Relaxed surfaces of ClAs7P24Ga32 (P-43m)

Miller indices refer to the conventional cell with roughly a = 11.0 Å. A slab's termination, or an adsorbate's site, needn't be the most stable one. Unless it was free, the lattice is the bulk crystal's, which may come from another functional.

A (110) slab (14 As, 2 Cl, 64 Ga and 48 P atoms), relaxed in r2SCAN with the first 63 atoms held:
128
Lattice="11.0183 0 0 0 15.5822 0 0 0 27.6105" pbc="T T F"
Ga 6.902 0 10.864
P 8.258 1.943 10.889
P 2.76 1.96 10.906
Ga 1.404 3.903 10.932
Ga 6.91 3.899 10.938
P 2.754 5.845 10.899
P 8.264 5.841 10.904
Ga 1.405 7.791 10.869
Ga 6.912 7.791 10.866
P 2.754 9.737 10.899
P 8.264 9.741 10.904
Ga 1.404 11.679 10.932
Ga 6.91 11.684 10.938
P 2.76 13.622 10.906
P 8.258 13.639 10.889
Cl 0 0 12.849
As 5.509 0 12.849
Ga 4.116 1.986 12.849
Ga 9.485 2.168 12.849
P 0.012 3.903 12.849
P 5.512 3.895 12.849
Ga 4.107 5.808 12.849
Ga 9.613 5.81 12.849
As 0 7.791 12.849
As 5.509 7.791 12.849
Ga 4.107 9.775 12.849
Ga 9.613 9.772 12.849
P 0.012 11.679 12.849
P 5.512 11.687 12.849
Ga 9.485 13.414 12.849
Ga 4.116 13.597 12.849
Ga 6.902 0 14.835
P 8.258 1.943 14.809
P 2.76 1.96 14.793
Ga 1.404 3.903 14.767
Ga 6.91 3.899 14.761
P 2.754 5.845 14.799
P 8.264 5.841 14.795
Ga 1.405 7.791 14.83
Ga 6.912 7.791 14.833
P 2.754 9.737 14.799
P 8.264 9.741 14.795
Ga 1.404 11.679 14.767
Ga 6.91 11.684 14.761
P 2.76 13.622 14.793
P 8.258 13.639 14.809
Ga 1.533 0 15.018
P 5.506 0 16.745
Ga 4.109 1.912 16.748
As 0 3.896 16.745
As 5.509 3.896 16.745
Ga 4.109 5.879 16.742
Ga 9.614 5.873 16.737
P 5.506 7.791 16.745
P 11.007 7.791 16.737
Ga 4.109 9.703 16.742
Ga 9.614 9.709 16.737
As 0 11.687 16.745
As 5.509 11.687 16.745
Ga 4.109 13.67 16.748
P 11.007 0 16.753
Ga 9.614 1.918 16.753
Ga 9.614 13.664 16.753
P 2.882 1.918 6.827
P 8.412 1.918 6.848
P 2.902 5.88 6.838
P 8.408 5.877 6.837
P 2.902 9.702 6.838
P 8.408 9.705 6.837
P 2.882 13.664 6.827
P 8.412 13.665 6.848
Ga 1.724 0 7.429
Ga 7.248 0 7.447
Ga 1.823 3.904 7.392
Ga 7.334 3.901 7.408
Ga 1.724 7.791 7.438
Ga 7.23 7.791 7.433
Ga 1.823 11.678 7.392
Ga 7.334 11.681 7.408
Ga 4.07 1.905 8.872
Ga 9.599 1.928 8.893
As 5.487 3.89 8.942
As 11.004 3.906 8.939
Ga 4.075 5.885 8.901
Ga 9.58 5.889 8.904
Ga 4.075 9.697 8.901
Ga 9.58 9.693 8.904
As 5.487 11.692 8.942
As 11.004 11.676 8.939
Ga 4.07 13.677 8.872
Ga 9.599 13.654 8.893
P 5.476 0 8.96
P 10.978 0 8.981
P 5.48 7.791 8.964
P 10.99 7.791 8.969
Ga 1.538 0 10.69
Ga 1.466 7.791 18.591
P 8.251 1.947 18.676
P 2.72 1.96 18.657
P 2.733 5.817 18.675
P 8.314 5.88 18.689
Ga 6.921 7.791 18.713
P 8.314 9.702 18.689
P 2.733 9.765 18.675
P 2.72 13.623 18.657
P 8.251 13.636 18.676
Ga 1.391 0 18.785
Ga 6.885 0 18.755
Ga 6.956 3.958 18.766
Ga 6.956 11.624 18.766
Ga 1.301 3.903 18.85
Ga 1.301 11.68 18.85
Ga 4.507 1.974 20.162
Ga 10.049 1.998 20.21
Ga 4.529 5.84 20.178
Ga 4.529 9.743 20.178
Ga 4.507 13.608 20.162
Ga 10.049 13.584 20.21
Cl 0.23 7.791 20.492
P 0.105 3.902 20.841
P 5.649 3.898 20.753
P 0.105 11.68 20.841
P 5.649 11.684 20.753
As 0.169 0 20.909
As 5.669 0 20.904
As 5.709 7.791 20.904
Ga 9.39 5.722 20.99
Ga 9.39 9.86 20.99

A (110) slab (14 As, 2 Cl, 64 Ga and 48 P atoms), relaxed in r2SCAN with the first 64 atoms held:
128
Lattice="11.0183 0 0 0 15.5822 0 0 0 27.8028" pbc="T T F"
Cl 0 0 10.873
As 5.509 0 10.873
Ga 4.116 1.986 10.873
Ga 9.485 2.168 10.873
P 0.012 3.903 10.873
P 5.512 3.895 10.873
Ga 4.107 5.808 10.873
Ga 9.613 5.81 10.873
As 0 7.791 10.873
As 5.509 7.791 10.873
Ga 4.107 9.775 10.873
Ga 9.613 9.772 10.873
P 0.012 11.679 10.873
P 5.512 11.687 10.873
Ga 9.485 13.414 10.873
Ga 4.116 13.597 10.873
P 8.258 1.943 12.833
P 2.76 1.96 12.817
Ga 1.404 3.903 12.791
Ga 6.91 3.899 12.785
P 2.754 5.845 12.823
P 8.264 5.841 12.819
P 2.754 9.737 12.823
P 8.264 9.741 12.819
Ga 1.404 11.679 12.791
Ga 6.91 11.684 12.785
P 2.76 13.622 12.817
P 8.258 13.639 12.833
Ga 6.902 0 12.859
Ga 1.405 7.791 12.854
Ga 6.912 7.791 12.857
Ga 1.533 0 13.042
P 5.506 0 14.769
P 11.007 0 14.777
Ga 4.109 1.912 14.772
Ga 9.614 1.918 14.777
As 0 3.896 14.769
As 5.509 3.896 14.769
Ga 4.109 5.879 14.766
Ga 9.614 5.873 14.761
P 5.506 7.791 14.769
P 11.007 7.791 14.761
Ga 4.109 9.703 14.766
Ga 9.614 9.709 14.761
As 0 11.687 14.769
As 5.509 11.687 14.769
Ga 4.109 13.67 14.772
Ga 9.614 13.664 14.777
Ga 1.533 7.791 16.496
Ga 1.405 0 16.684
Ga 6.912 0 16.681
P 2.754 1.946 16.715
P 8.264 1.95 16.719
Ga 1.404 3.888 16.747
P 2.76 5.831 16.721
P 8.258 5.848 16.705
Ga 6.902 7.791 16.679
P 8.258 9.735 16.705
P 2.76 9.751 16.721
Ga 1.404 11.695 16.747
P 2.754 13.637 16.715
P 8.264 13.632 16.719
Ga 6.91 3.892 16.753
Ga 6.91 11.69 16.753
As 0.158 3.915 6.668
As 5.682 3.916 6.671
As 0.158 11.668 6.668
As 5.682 11.666 6.671
P 0.05 0 6.784
P 5.627 0 6.817
P 0.12 7.791 6.815
P 5.629 7.791 6.817
Ga 4.554 1.952 7.445
Ga 4.515 5.87 7.449
Ga 4.515 9.712 7.449
Ga 4.554 13.63 7.445
Ga 10.053 1.968 7.478
Ga 10.017 5.875 7.451
Ga 10.017 9.707 7.451
Ga 10.053 13.614 7.478
Ga 1.629 0 8.446
Ga 6.864 0 8.829
Ga 1.323 3.915 8.839
Ga 1.377 7.791 8.825
Ga 6.88 7.791 8.829
Ga 1.323 11.667 8.839
P 2.742 1.989 8.936
P 8.235 1.952 8.928
Ga 6.83 3.911 8.86
P 2.732 5.833 8.946
P 8.239 5.831 8.948
P 2.732 9.749 8.946
P 8.239 9.751 8.948
Ga 6.83 11.671 8.86
P 2.742 13.593 8.936
P 8.235 13.631 8.928
P 5.501 3.893 18.643
P 10.999 3.885 18.638
Cl 0.223 7.791 18.594
P 5.501 11.689 18.643
P 10.999 11.697 18.638
As 5.506 0 18.678
As 11.009 0 18.657
Ga 4.096 1.989 18.718
Ga 9.576 1.985 18.736
Ga 4.113 5.795 18.716
As 5.516 7.791 18.685
Ga 4.113 9.788 18.716
Ga 4.096 13.594 18.718
Ga 9.576 13.597 18.736
Ga 9.213 5.385 18.78
Ga 9.213 10.197 18.78
Ga 1.742 3.85 20.136
Ga 7.317 3.889 20.119
Ga 1.742 11.732 20.136
Ga 7.317 11.693 20.119
Ga 1.838 0 20.187
Ga 7.354 0 20.231
Ga 2.011 7.791 20.206
Ga 7.369 7.791 20.232
P 2.922 1.968 20.781
P 8.426 1.964 20.797
P 2.9 5.769 20.768
P 2.9 9.813 20.768
P 2.922 13.615 20.781
P 8.426 13.618 20.797
P 8.386 5.844 20.896
P 8.386 9.739 20.896

A (221) slab (21 As, 3 Cl, 96 Ga and 72 P atoms), relaxed in r2SCAN with the first 80 atoms held:
192
Lattice="15.5822 0 0 7.7911 23.3733 0 0 0 24.5195" pbc="T T F"
P 1.943 3.245 10.181
P 5.841 3.246 10.196
P 9.741 3.246 10.196
P 13.639 3.245 10.181
P 5.848 14.924 10.204
P 9.735 14.924 10.204
P 13.632 14.934 10.192
P 17.532 14.934 10.192
Ga 5.879 10.365 10.649
Ga 9.703 10.365 10.649
Ga 13.67 10.367 10.643
Ga 17.494 10.367 10.643
Ga 9.777 22.06 10.648
Ga 13.599 22.051 10.645
Ga 17.566 22.051 10.645
Ga 21.388 22.06 10.648
As 0 0 11.113
P 3.895 0.003 11.114
As 7.791 0 11.113
P 11.687 0.003 11.114
As 3.896 11.687 11.113
P 7.791 11.684 11.111
As 11.687 11.687 11.113
P 15.582 11.684 11.112
Ga 15.582 7.362 11.416
Ga 7.791 7.179 11.55
Ga 3.903 7.157 11.609
Ga 11.679 7.157 11.609
Ga 15.582 18.844 11.612
Ga 11.695 18.864 11.552
Ga 19.47 18.864 11.552
Ga 7.791 18.902 11.831
P 5.845 8.441 12.029
P 9.737 8.441 12.029
P 13.622 8.444 12.037
P 17.542 8.444 12.037
P 9.751 20.134 12.028
P 13.637 20.126 12.033
P 17.528 20.126 12.033
P 21.413 20.134 12.028
Ga 2.168 3.749 12.438
Ga 13.414 3.749 12.438
Ga 5.81 3.869 12.481
Ga 9.772 3.869 12.481
Ga 5.873 15.554 12.488
Ga 9.709 15.554 12.488
Ga 13.664 15.56 12.473
Ga 17.5 15.56 12.473
As 7.791 5.194 12.949
Cl 15.582 5.194 12.949
As 11.687 16.881 12.949
P 15.582 16.872 12.938
As 19.478 16.881 12.949
P 3.903 5.205 12.953
P 11.679 5.205 12.953
P 7.791 16.867 12.952
Ga 3.899 0.683 13.382
Ga 11.684 0.683 13.382
Ga 15.582 0.651 13.449
Ga 11.684 12.346 13.45
Ga 19.481 12.346 13.45
Ga 7.791 12.372 13.383
Ga 15.582 12.363 13.378
Ga 7.791 0.661 13.45
P 1.943 1.939 13.877
P 5.841 1.949 13.865
P 9.741 1.949 13.865
P 13.639 1.939 13.877
P 5.841 13.634 13.869
P 9.741 13.634 13.869
P 13.639 13.633 13.854
P 17.526 13.633 13.854
Ga 5.808 9.066 14.318
Ga 9.775 9.066 14.318
Ga 13.597 9.075 14.321
Ga 17.568 9.075 14.321
Ga 9.703 20.753 14.321
Ga 13.67 20.755 14.316
Ga 17.494 20.755 14.316
Ga 21.462 20.753 14.321
Ga 7.791 8.326 7.052
Ga 15.582 8.323 7.068
As 3.837 1.583 7.219
As 11.745 1.583 7.219
As 7.791 13.301 7.243
As 15.582 13.277 7.213
P 15.582 1.411 7.332
P 7.791 1.548 7.305
P 11.684 13.236 7.331
P 19.48 13.236 7.331
Ga 7.791 19.712 7.259
Ga 1.932 0.133 7.55
Ga 13.65 0.133 7.55
Ga 5.849 0.327 7.47
Ga 9.733 0.327 7.47
Ga 5.821 11.969 7.539
Ga 9.762 11.969 7.539
Ga 13.589 11.958 7.532
Ga 17.576 11.958 7.532
Ga 6.028 16.463 8.16
Ga 9.554 16.463 8.16
P 13.602 21.484 8.235
P 17.563 21.484 8.235
Ga 3.903 8.902 8.297
Ga 11.68 8.902 8.297
P 5.993 9.768 8.292
P 9.589 9.768 8.292
P 13.78 9.76 8.295
P 17.384 9.76 8.295
Ga 11.645 20.232 8.339
Ga 19.52 20.232 8.339
Ga 15.582 20.354 8.306
P 9.64 21.332 8.322
P 21.525 21.332 8.322
As 3.912 6.576 9.076
As 11.67 6.576 9.076
P 7.791 6.679 9.132
As 15.582 18.142 9.109
P 15.582 6.631 9.15
P 11.495 18.122 9.199
P 19.67 18.122 9.199
Ga 1.887 5.33 9.268
Ga 5.958 5.32 9.254
Ga 9.624 5.32 9.254
Ga 13.695 5.33 9.268
Ga 13.47 17.002 9.255
Ga 17.694 17.002 9.255
Cl 7.791 18.232 9.521
Ga 15.582 1.947 9.641
Ga 3.909 1.931 9.683
Ga 11.673 1.931 9.683
Ga 7.791 1.986 9.667
Ga 7.791 13.635 9.749
Ga 15.582 13.643 9.66
Ga 11.637 13.684 9.681
Ga 19.527 13.684 9.681
P 3.896 10.384 14.73
P 11.686 10.384 14.73
As 15.582 10.381 14.744
P 7.791 22.073 14.731
P 15.582 22.075 14.721
As 7.791 10.387 14.752
As 11.685 22.078 14.76
As 19.479 22.078 14.76
Ga 15.582 17.92 15.126
Ga 11.688 17.662 15.334
Ga 19.476 17.662 15.334
Ga 7.791 17.774 15.259
Ga 3.91 5.937 15.359
Ga 11.673 5.937 15.359
Ga 7.791 6.133 15.381
Ga 15.582 6.148 15.779
P 5.799 7.274 15.776
P 9.784 7.274 15.776
P 13.57 7.275 15.776
P 17.594 7.275 15.776
P 9.746 18.94 15.763
P 21.418 18.94 15.763
P 13.63 18.951 15.798
P 17.534 18.951 15.798
P 7.791 3.906 16.141
Ga 13.396 14.319 16.14
Ga 17.768 14.319 16.14
Ga 5.765 2.702 16.214
Ga 9.817 2.702 16.214
Ga 5.661 14.337 16.23
Ga 9.921 14.337 16.23
As 7.791 15.539 16.249
Ga 1.98 2.758 16.254
Ga 13.602 2.758 16.254
Cl 15.582 15.609 16.389
P 15.582 3.98 16.551
P 11.714 15.76 16.739
P 19.451 15.76 16.739
Ga 7.791 23.293 16.738
Ga 15.582 23.285 16.735
Ga 3.902 11.563 16.759
Ga 11.681 11.563 16.759
Ga 7.791 11.656 16.806
Ga 15.582 11.684 16.772
Ga 11.691 23.369 16.817
Ga 19.474 23.369 16.817
As 3.902 4.078 16.9
As 11.68 4.078 16.9
P 1.915 0.816 17.659
P 5.883 0.812 17.674
P 9.699 0.812 17.674
P 13.667 0.816 17.659
P 5.808 12.457 17.703
P 9.774 12.457 17.703
P 13.618 12.518 17.656
P 17.547 12.518 17.656
